Relaxed structures from a DFT study of C on Ga's site at the As core of the 90° Shockley partial in GaAs (F-43m)

They can include metastable forms and reference structures, such as a clean host or a free molecule. Learned potentials proposed many of the starting structures, and made any amorphous part.

The defect in the dipole's cell (As288CGa287, charge -1), relaxed in r2SCAN:
576
Lattice="19.6274 -19.6999 0.0151 21.968 19.6999 -0.0305 0 0 16.0337" pbc="T T T"
Ga 22.721 -16.001 0.009
As 22.622 -13.543 0.009
Ga 18.004 -12.708 0.01
As 10.977 -10.263 0.015
As 17.973 -10.247 0.009
As 24.87 -10.244 0.007
Ga 20.293 -9.432 0.009
As 20.329 -6.974 0.012
As 27.178 -7.019 0.016
Ga 22.645 -6.151 0.011
Ga 8.595 -6.119 0.014
Ga 15.704 -6.138 0.004
As 8.503 -3.662 0.016
As 15.837 -3.681 0.002
Ga 3.807 -2.872 0.009
Ga 18.2 -2.867 0.009
As 18.526 -0.422 0.011
As 25.34 -0.416 0.017
Ga 1.114 0.411 0.015
Ga 20.846 0.421 -0.001
As 35.455 2.83 -0.008
As 21.141 2.869 0.008
As 14.357 3.007 -0.003
Ga 30.563 3.563 0.049
Ga 23.479 3.693 0.005
Ga 37.76 3.713 -0.019
Ga 16.641 3.754 0.007
As 30.594 6.068 0.014
As 16.709 6.19 0.008
As 23.586 6.151 0.003
Ga 32.929 6.941 -0.012
Ga 19.004 6.99 0.002
Ga 25.922 6.953 0.004
As 12.13 9.419 -0.008
As 19.021 9.437 0
As 25.95 9.42 -0.003
Ga 14.425 10.218 0.019
Ga 21.32 10.26 -0.008
Ga 28.275 10.25 0.003
As 14.394 12.657 0.049
As 21.277 12.715 -0.018
As 28.246 12.717 -0.011
Ga 16.681 13.472 -0.019
Ga 23.582 13.535 -0.018
Ga 18.844 16.798 -0.026
Ga 31.752 -2.952 0.063
As 3.454 -0.42 0.075
Ga 7.909 0.395 0.058
Ga 13.886 0.624 0.275
As 32.362 -0.591 0.576
Ga 11.642 0.611 1.308
As 34.66 -0.594 1.701
Ga 12.179 -6.05 1.943
As 12.244 -3.567 1.854
Ga 35.027 -3.011 1.95
Ga 28.425 -2.897 1.941
As 10.969 2.933 1.901
As 16.989 -16.817 2.003
Ga 19.29 -15.986 2.012
As 19.172 -13.533 2.011
As 26.045 -13.507 1.992
Ga 14.469 -12.747 2.009
Ga 21.477 -12.716 2.012
As 14.467 -10.263 2.006
As 21.438 -10.261 2.012
As 28.302 -10.259 1.997
Ga 30.597 -9.47 1.987
Ga 9.816 -9.395 2.023
Ga 16.802 -9.433 2.015
Ga 23.738 -9.436 2.015
As 16.843 -6.964 2.022
As 23.763 -6.985 2.017
As 30.572 -7.03 1.976
As 9.829 -6.901 2.013
Ga 19.18 -6.152 2.018
Ga 26.066 -6.179 2.017
As 5.022 -3.675 2.023
As 19.327 -3.694 2.02
As 26.147 -3.726 2.023
Ga 21.675 -2.864 2.001
Ga 14.689 -2.805 1.986
As 28.709 -0.458 1.953
As 21.909 -0.412 2.03
Ga 17.497 0.413 2.044
Ga 24.234 0.429 2.01
Ga 39.303 0.431 1.966
As 4.239 2.868 1.998
As 17.715 2.871 2.014
As 24.629 2.864 2.01
Ga 27.024 3.62 1.987
Ga 34.15 3.567 1.987
Ga 20.021 3.696 2.017
Ga 6.492 3.752 1.962
Ga 13.211 3.826 1.977
As 27.093 6.103 2
As 34.098 6.071 1.984
As 13.267 6.246 2.008
As 20.128 6.152 2.009
Ga 29.437 6.924 2.023
Ga 8.704 7.01 1.951
Ga 15.573 6.991 2.012
Ga 22.439 6.979 2.007
As 15.575 9.427 2.019
As 22.471 9.439 2.001
As 29.463 9.418 2.005
Ga 17.868 10.242 2.005
Ga 24.79 10.258 2
As 17.826 12.688 1.996
As 24.76 12.722 1.991
Ga 20.113 13.518 1.988
Ga 27.078 13.563 1.996
As 20.002 15.97 1.974
Ga 22.283 16.807 1.976
As 21.98 19.267 1.982
Ga 32.864 -6.267 2.078
As 32.747 -3.838 2.118
Ga 7.344 -2.795 2.063
As 15.206 -0.393 2.068
Ga 4.651 0.419 2.064
As 31.699 2.756 2.105
As 7.034 -0.34 2.204
Ga 30.985 0.379 2.349
As 11.756 -0.359 3.639
Ga 35.712 0.412 3.817
Ga 11.196 -2.75 3.917
As 38.093 -0.428 3.891
Ga 9.858 3.804 3.929
As 9.845 6.236 3.948
As 20.443 -16.828 4.014
Ga 22.733 -15.998 4.021
As 15.677 -13.543 4.008
As 22.619 -13.547 4.016
Ga 17.999 -12.719 4.012
Ga 24.909 -12.724 4.011
As 10.982 -10.264 4.021
As 17.971 -10.259 4.015
As 24.863 -10.278 4.015
Ga 27.155 -9.478 4.006
Ga 13.305 -9.388 4.003
Ga 20.289 -9.441 4.016
As 20.327 -6.984 4.019
As 27.153 -7.047 4.017
As 13.326 -6.898 3.984
Ga 29.455 -6.314 4.007
Ga 22.64 -6.155 4.02
Ga 15.683 -6.108 4.025
Ga 8.674 -6.004 4.024
As 29.431 -3.905 3.953
As 36.185 -3.756 3.978
As 22.761 -3.702 4.022
As 15.788 -3.641 4.035
As 8.701 -3.496 4.03
Ga 3.781 -2.885 4.017
Ga 18.175 -2.85 4.026
Ga 25.069 -2.87 4.027
As 3.45 -0.427 4.018
As 25.332 -0.422 4.011
Ga 1.136 0.417 3.994
Ga 27.644 0.38 3.951
As 28.151 2.809 4.037
As 14.283 2.88 3.968
As 21.153 2.868 4.021
As 35.419 2.855 3.971
As 7.574 2.999 3.992
Ga 16.581 3.687 4.013
Ga 23.489 3.701 4.015
Ga 37.754 3.697 3.965
As 16.679 6.143 4.017
As 23.597 6.161 4.011
Ga 32.939 6.94 3.998
Ga 12.129 7.041 4.002
Ga 18.981 6.961 4.013
Ga 25.936 6.965 4.002
As 19.006 9.414 4.008
As 25.974 9.44 3.999
As 12.112 9.474 4.001
Ga 14.425 10.214 4.023
Ga 21.307 10.244 4.006
Ga 28.303 10.293 4.001
As 14.398 12.644 4.043
As 21.266 12.7 3.996
As 28.307 12.78 3.993
Ga 16.669 13.496 3.996
Ga 23.571 13.52 3.994
As 23.451 15.976 3.985
Ga 18.816 16.815 3.951
As 18.499 -0.405 4.1
Ga 14.052 0.403 4.058
Ga 20.837 0.419 4.064
Ga 30.573 3.598 4.106
As 30.596 6.089 4.056
Ga 31.646 -3.04 4.177
Ga 8.073 0.609 4.292
As 31.146 -0.638 4.678
Ga 10.31 0.602 5.332
As 28.887 -0.618 5.799
As 34.814 -0.469 5.866
Ga 39.253 0.416 5.915
As 10.941 2.928 5.911
As 16.961 -16.827 6.004
Ga 19.271 -16 6.015
As 19.162 -13.542 6.02
As 26.044 -13.504 6.03
Ga 14.509 -12.702 6.013
Ga 21.469 -12.725 6.022
As 21.431 -10.268 6.023
As 28.305 -10.255 6.009
As 14.487 -10.233 6.004
Ga 30.601 -9.461 6.034
Ga 9.819 -9.394 6.024
Ga 16.818 -9.422 6.017
Ga 23.732 -9.443 6.017
As 16.857 -6.962 6.015
As 23.756 -6.994 6.024
As 30.589 -7.032 6.041
As 9.83 -6.902 6.026
Ga 19.192 -6.151 6.023
Ga 26.06 -6.199 6.023
Ga 12.178 -6.051 6.009
As 26.135 -3.755 6.028
As 4.999 -3.707 6.011
As 19.325 -3.696 6.024
As 12.237 -3.564 6.01
Ga 28.434 -3.016 5.996
Ga 21.659 -2.862 6.032
Ga 35.057 -2.934 5.984
Ga 7.306 -2.815 6.013
As 21.986 -0.417 6.044
Ga 24.309 0.432 6.039
As 4.235 2.874 6.013
As 17.696 2.867 6.024
As 24.626 2.876 6.027
Ga 13.225 3.735 5.977
Ga 20.018 3.684 6.023
Ga 26.99 3.679 6.022
Ga 34.236 3.685 6.015
Ga 6.499 3.755 6.021
As 20.125 6.145 6.018
As 27.085 6.143 6.02
As 13.244 6.192 5.999
As 34.158 6.152 5.999
Ga 8.706 7.007 5.969
Ga 15.548 6.972 6.017
Ga 22.44 6.968 6.017
Ga 29.426 6.971 6.034
As 15.559 9.415 6.029
As 22.47 9.427 6.01
As 29.458 9.448 6.013
Ga 17.856 10.231 6.006
Ga 24.791 10.236 6.009
As 17.818 12.678 5.995
As 24.753 12.7 5.997
Ga 20.101 13.529 5.992
Ga 27.067 13.538 5.993
As 19.974 15.986 5.971
Ga 22.266 16.818 5.979
As 21.977 19.281 5.959
Ga 32.889 -6.28 6.068
As 32.841 -3.853 6.115
Ga 14.653 -2.779 6.066
As 6.753 -0.404 6.096
Ga 4.474 0.41 6.055
Ga 17.316 0.421 6.096
As 31.913 2.818 6.108
As 14.925 -0.327 6.211
Ga 32.571 0.428 6.332
As 10.2 -0.387 7.641
Ga 10.817 -2.775 7.915
Ga 35.928 0.382 7.86
Ga 9.872 3.776 7.93
As 20.431 -16.828 8.022
Ga 22.722 -15.999 8.026
As 15.683 -13.531 8.021
As 22.624 -13.54 8.026
Ga 18.003 -12.71 8.026
Ga 24.905 -12.679 8.021
As 10.985 -10.249 8.032
As 17.973 -10.248 8.027
As 24.877 -10.235 8.023
Ga 13.318 -9.412 8.013
Ga 20.292 -9.432 8.028
Ga 27.178 -9.431 8.012
As 20.331 -6.973 8.033
As 27.201 -6.985 8.027
As 13.361 -6.938 7.992
Ga 8.596 -6.119 8.032
Ga 15.711 -6.134 8.024
Ga 22.648 -6.149 8.032
As 36.186 -3.784 7.993
As 8.504 -3.662 8.033
As 15.849 -3.678 8.025
As 22.783 -3.691 8.038
Ga 3.803 -2.872 8.024
Ga 18.216 -2.865 8.042
Ga 25.104 -2.859 8.033
As 18.542 -0.42 8.037
As 25.522 -0.424 7.974
As 38.228 -0.436 7.951
Ga 1.108 0.411 8.032
Ga 20.869 0.415 8.035
Ga 27.926 0.387 7.985
As 28.203 2.834 8.002
As 35.447 2.824 7.999
As 7.631 2.88 8.002
As 21.152 2.866 8.032
As 14.356 3.011 8.011
Ga 23.49 3.693 8.037
Ga 37.754 3.708 7.992
Ga 16.639 3.76 8.024
As 23.59 6.15 8.028
As 30.606 6.111 8.026
As 9.839 6.211 7.967
As 16.705 6.196 8.023
Ga 25.931 6.939 8.041
Ga 12.127 7.014 8.006
Ga 19.002 6.995 8.018
Ga 32.944 6.961 8.005
As 19.016 9.442 8.014
As 25.955 9.41 8.023
As 12.11 9.454 8.028
Ga 14.418 10.217 8.037
Ga 21.317 10.263 8.009
Ga 28.276 10.25 8.024
As 21.272 12.718 7.998
As 28.247 12.717 8.007
Ga 16.668 13.477 7.997
Ga 23.579 13.535 7.998
As 23.464 15.991 7.983
Ga 18.819 16.798 7.985
Ga 29.499 -6.176 8.051
As 29.539 -3.729 8.095
As 3.449 -0.419 8.092
Ga 7.91 0.397 8.077
Ga 30.6 3.627 8.066
As 14.384 12.652 8.068
Ga 31.855 -3.01 8.178
Ga 13.881 0.627 8.293
As 32.456 -0.624 8.563
Ga 11.64 0.613 9.326
As 34.709 -0.609 9.729
As 12.244 -3.566 9.871
As 10.968 2.935 9.916
As 16.982 -16.817 10.017
Ga 19.285 -15.987 10.027
As 19.173 -13.532 10.028
As 26.046 -13.503 10.01
Ga 14.479 -12.735 10.027
Ga 21.478 -12.713 10.028
As 14.475 -10.253 10.024
As 21.444 -10.257 10.029
As 28.302 -10.25 10.012
Ga 9.818 -9.394 10.043
Ga 16.809 -9.425 10.034
Ga 23.745 -9.427 10.031
As 16.853 -6.957 10.042
As 23.778 -6.975 10.034
As 9.83 -6.9 10.031
Ga 26.082 -6.162 10.03
Ga 19.192 -6.144 10.042
Ga 12.18 -6.049 9.961
As 5.02 -3.675 10.037
As 26.195 -3.708 10.038
Ga 35.05 -3.023 10.02
Ga 14.689 -2.804 10.002
As 22.002 -0.41 10.035
As 28.891 -0.449 10.041
Ga 24.372 0.409 10.007
Ga 39.277 0.428 9.977
As 4.239 2.87 10.015
As 17.715 2.874 10.027
As 24.659 2.855 10.032
Ga 34.161 3.59 10.002
Ga 20.021 3.699 10.031
Ga 6.492 3.755 9.979
Ga 13.209 3.828 9.989
As 27.109 6.08 10.042
As 34.114 6.088 10.001
As 13.267 6.248 10.02
As 20.127 6.155 10.023
Ga 8.704 7.017 9.968
Ga 15.572 6.994 10.029
Ga 22.439 6.98 10.027
As 15.573 9.429 10.037
As 22.471 9.44 10.017
As 29.466 9.418 10.026
Ga 17.865 10.246 10.02
Ga 24.79 10.258 10.018
As 17.821 12.692 10.01
As 24.759 12.721 10.007
Ga 20.108 13.523 10.003
Ga 27.077 13.562 10.013
As 19.994 15.975 9.983
Ga 22.276 16.811 9.986
As 21.962 19.269 9.994
Ga 30.59 -9.443 10.051
As 30.561 -6.996 10.087
Ga 32.871 -6.286 10.113
As 19.35 -3.686 10.06
Ga 21.705 -2.857 10.065
Ga 7.343 -2.795 10.078
As 15.206 -0.392 10.081
Ga 4.648 0.42 10.081
Ga 17.496 0.416 10.058
As 31.735 2.82 10.099
Ga 27.058 3.585 10.079
Ga 29.445 6.925 10.054
As 32.784 -3.872 10.231
Ga 28.484 -2.872 10.155
As 7.032 -0.34 10.221
Ga 31.235 0.421 10.346
As 11.753 -0.36 11.653
Ga 11.192 -2.75 11.932
As 38.086 -0.427 11.919
Ga 35.698 0.412 11.862
Ga 9.857 3.803 11.945
As 20.44 -16.825 12.03
Ga 22.731 -15.996 12.037
As 15.681 -13.541 12.026
As 22.621 -13.543 12.033
Ga 18.002 -12.716 12.03
Ga 24.911 -12.718 12.029
As 10.984 -10.265 12.039
As 17.979 -10.254 12.033
As 24.869 -10.27 12.032
Ga 27.163 -9.474 12.023
Ga 13.306 -9.386 12.02
Ga 20.299 -9.434 12.035
As 20.345 -6.976 12.039
As 27.156 -7.04 12.036
As 13.327 -6.896 12.001
Ga 15.684 -6.105 12.041
Ga 22.662 -6.145 12.042
Ga 8.672 -6.006 12.041
As 36.22 -3.764 12.025
As 8.698 -3.497 12.046
Ga 3.779 -2.883 12.03
Ga 18.173 -2.846 12.044
As 3.444 -0.426 12.032
As 25.424 -0.422 12.043
Ga 1.126 0.417 12.008
As 14.282 2.877 11.978
As 21.156 2.871 12.03
As 35.415 2.858 11.992
As 7.574 2.997 12.008
Ga 16.579 3.688 12.025
Ga 23.496 3.69 12.031
Ga 37.749 3.696 11.985
As 16.678 6.144 12.031
As 9.845 6.235 11.963
As 23.601 6.154 12.024
Ga 32.942 6.938 12.017
Ga 12.134 7.026 12.02
Ga 18.98 6.963 12.026
Ga 25.939 6.961 12.025
As 19.007 9.416 12.02
As 25.974 9.438 12.017
As 12.125 9.453 12.026
Ga 21.307 10.247 12.02
Ga 28.303 10.289 12.021
As 21.266 12.703 12.009
As 28.306 12.777 12.011
Ga 16.678 13.489 12.022
Ga 23.57 13.524 12.007
As 23.45 15.98 11.995
Ga 18.838 16.82 11.978
Ga 29.42 -6.213 12.12
As 22.851 -3.696 12.075
As 15.787 -3.638 12.053
Ga 25.192 -2.856 12.075
As 18.516 -0.402 12.101
Ga 14.05 0.401 12.069
Ga 20.863 0.421 12.051
As 28.202 2.703 12.116
Ga 30.59 3.575 12.138
As 30.604 6.074 12.077
Ga 14.434 10.209 12.051
As 14.41 12.636 12.077
Ga 31.684 -2.911 12.239
Ga 27.815 0.198 12.157
Ga 8.072 0.607 12.307
As 29.356 -3.751 12.357
As 31.354 -0.551 12.504
Ga 10.309 0.601 13.348
As 34.87 -0.465 13.949
Ga 39.251 0.416 13.94
As 10.94 2.925 13.926
As 16.961 -16.824 14.024
Ga 19.272 -15.996 14.032
As 19.167 -13.537 14.037
As 26.044 -13.506 14.046
Ga 14.511 -12.7 14.03
Ga 21.475 -12.715 14.039
As 21.446 -10.254 14.04
As 28.308 -10.262 14.025
As 14.488 -10.232 14.021
Ga 30.61 -9.487 14.047
Ga 9.817 -9.399 14.042
Ga 16.819 -9.42 14.033
Ga 23.751 -9.42 14.034
As 16.859 -6.96 14.03
As 23.791 -6.959 14.045
As 9.828 -6.905 14.043
Ga 26.111 -6.161 14.045
Ga 12.175 -6.053 14.025
Ga 19.194 -6.148 14.037
As 4.997 -3.706 14.026
As 19.331 -3.695 14.035
As 12.231 -3.565 14.024
Ga 21.671 -2.864 14.039
Ga 35.09 -2.924 14.022
Ga 7.304 -2.816 14.028
As 21.97 -0.417 14.043
Ga 24.288 0.423 14.029
As 4.234 2.874 14.029
As 17.693 2.867 14.035
As 24.629 2.867 14.039
Ga 13.23 3.721 13.992
Ga 20.014 3.685 14.031
Ga 27.005 3.655 14.04
Ga 34.238 3.687 14.04
Ga 6.498 3.753 14.037
As 20.123 6.145 14.03
As 27.087 6.126 14.035
As 13.253 6.172 14.011
As 34.161 6.152 14.019
Ga 8.708 7 13.984
Ga 15.552 6.965 14.036
Ga 22.439 6.967 14.027
As 22.469 9.427 14.022
As 29.458 9.436 14.032
Ga 17.865 10.225 14.025
Ga 24.787 10.243 14.019
As 17.831 12.671 14.015
As 24.751 12.705 14.01
Ga 20.11 13.529 14.01
Ga 27.066 13.539 14.008
As 19.994 15.986 13.992
Ga 22.28 16.821 13.998
As 21.978 19.282 13.979
As 30.609 -7.06 14.055
Ga 32.895 -6.259 14.091
As 32.87 -3.829 14.131
As 26.432 -3.689 14.068
C 28.404 -3.027 14.076
Ga 14.644 -2.778 14.079
As 28.869 -1.005 14.087
As 6.752 -0.405 14.111
Ga 4.472 0.41 14.068
Ga 17.319 0.422 14.098
As 31.928 2.81 14.137
Ga 29.427 6.953 14.052
As 15.57 9.408 14.05
As 14.926 -0.326 14.22
Ga 32.605 0.418 14.292
As 10.2 -0.387 15.657
As 29.383 -3.701 15.803
Ga 10.815 -2.775 15.931
Ga 27.705 0.255 15.887
Ga 35.96 0.397 15.918
Ga 9.873 3.771 15.947
As 20.432 -16.829 16.039
As 15.685 -13.528 16.039
Ga 24.902 -12.686 16.037
Ga 27.173 -9.46 16.03
Ga 13.311 -9.42 16.029
As 13.355 -6.944 16.007
Ga 29.451 -6.189 15.994
As 36.221 -3.79 16.009
As 22.817 -3.701 16.022
Ga 25.148 -2.854 16.026
As 38.248 -0.437 15.99
As 28.166 2.734 15.999
As 7.63 2.877 16.018
As 9.84 6.206 15.984
Ga 12.136 6.987 16.016
As 23.47 15.991 16.003
